Relaxed point defects in Sm3V2Al3O12 (Ia-3d)

Each is one defect in a periodic cell, named by the atoms that it adds and removes. Nearby atoms may have rearranged, and its site needn't be the most stable one. Unless it was free, the lattice is the bulk crystal's, which may come from another functional.

One Al vacancy (Al11O48Sm12V8, net moment 13 μB), relaxed in r2SCAN:
79
Lattice="6.1666 6.1673 6.1673 6.1683 6.1683 -6.1699 12.3333 24.6728 -0.0036" pbc="T T T"
V 6.17 6.177 -6.163
O 5.769 6.859 -4.248
O 11.937 17.861 -4.242
O 8.879 13.57 -3.729
O 15.038 23.488 -3.734
O 13.518 20.926 -3.494
O 17.268 27.134 -3.49
Al 7.738 12.371 -3.084
V 9.264 15.437 -3.068
Al 10.803 18.522 -3.05
Sm 13.88 18.507 -3.073
Sm 20.034 30.848 -3.085
O 7.429 8.629 -2.669
O 11.179 14.756 -2.667
O 8.858 11.161 -2.453
O 15.024 25.895 -2.446
O 18.047 30.188 -1.872
O 11.94 19.153 -1.831
Sm 12.344 21.607 -1.562
Sm 18.507 27.779 -1.551
Al 6.209 9.26 -1.533
Al 12.355 15.412 -1.522
O 8.638 15.047 -1.198
O 14.801 22.008 -1.209
O 16.038 28.169 -1.223
O 20.171 31.098 -0.699
O 10.469 12.734 -0.621
O 14.204 18.117 -0.6
O 16.645 24.279 -0.627
O 5.549 8.051 -0.401
O 6.83 10.463 -0.39
O 12.997 14.212 -0.381
O 11.724 16.623 -0.402
Al 3.098 4.639 0.007
Sm 9.265 10.71 0.006
V 6.192 12.345 0.007
Al 9.264 13.89 0.005
Sm 9.265 17.065 0.006
V 12.281 18.52 0.049
Sm 15.432 20.056 0.004
Al 15.432 23.143 0.004
Sm 15.431 26.23 0.003
V 18.583 30.858 -0.042
O 12.981 20.388 0.412
O 11.698 22.799 0.4
O 17.867 26.549 0.389
O 19.139 28.961 0.41
O 4.327 5.782 0.61
O 8.059 12.734 0.632
O 14.218 24.279 0.635
O 10.69 18.76 0.709
O 2.491 3.496 1.233
O 9.89 15.048 1.208
O 16.062 22.008 1.217
O 8.555 9.024 1.431
Al 12.319 21.596 1.543
Al 18.509 27.749 1.53
Sm 6.184 9.271 1.573
Sm 12.356 15.443 1.558
O 6.59 6.815 1.84
O 12.817 17.849 1.879
O 9.672 11.161 2.465
O 15.838 25.895 2.453
O 17.304 28.438 2.615
O 13.511 22.257 2.677
V 9.221 9.263 3.026
Sm 4.649 6.17 3.084
Al 10.791 12.37 3.096
V 9.264 15.437 3.078
Sm 10.828 18.512 3.089
Al 20.06 30.857 3.057
V 15.474 27.768 3.152
O 11.184 16.088 3.5
O 7.391 9.934 3.563
O 9.65 13.57 3.74
O 15.824 23.488 3.742
O 18.925 30.196 4.248
O 12.76 19.195 4.259
O 16.139 27.529 4.747
